Relaxed structures: Fm-3m Cu(111) on P63/mmc WSe2(0001)

7 cells of Cu(111) on 4 of WSe2(0001), with [3-1-2] along [11-20]; the film is strained by −1.2% and −1.2% in the plane and +0.8% along its normal. The learned potential PET-MAD placed the film on the substrate, for up to three pairs of terminations. DFT then relaxed up to 6 Å on each side of the interface, with the rest of the substrate held and the rest of the film rigid, and the same atoms of each slab alone.

The strained slab of Fm-3m Cu(111) alone (Cu42), relaxed in r2SCAN+rVV10:
42
Lattice="6.5986 0 0 -3.2993 5.7146 0 0 0 24" pbc="T T F"
Cu 0.049 0.12 6.842
Cu 2.405 0.937 6.842
Cu 4.762 1.753 6.842
Cu 0.52 2.569 6.842
Cu 2.877 3.386 6.842
Cu -1.365 4.202 6.842
Cu 0.991 5.019 6.842
Cu 5.231 0.389 8.895
Cu 0.989 1.206 8.895
Cu 3.345 2.022 8.895
Cu -0.896 2.838 8.895
Cu 1.46 3.655 8.895
Cu 3.817 4.471 8.895
Cu -0.425 5.287 8.895
Cu 3.809 0.658 10.955
Cu -0.433 1.475 10.955
Cu 1.923 2.291 10.955
Cu 4.28 3.108 10.955
Cu 0.038 3.924 10.955
Cu 2.395 4.74 10.955
Cu -1.847 5.557 10.955
Cu 0.036 0.124 13.022
Cu 2.392 0.941 13.022
Cu 4.749 1.757 13.022
Cu 0.507 2.574 13.022
Cu 2.864 3.39 13.022
Cu -1.378 4.206 13.022
Cu 0.978 5.023 13.022
Cu 5.225 0.39 15.069
Cu 0.983 1.206 15.069
Cu 3.34 2.022 15.069
Cu -0.902 2.839 15.069
Cu 1.454 3.655 15.069
Cu 3.811 4.471 15.069
Cu -0.431 5.288 15.069
Cu 3.811 0.662 17.116
Cu -0.431 1.479 17.116
Cu 1.926 2.295 17.116
Cu 4.282 3.112 17.116
Cu 0.04 3.928 17.116
Cu 2.397 4.744 17.116
Cu -1.845 5.561 17.116
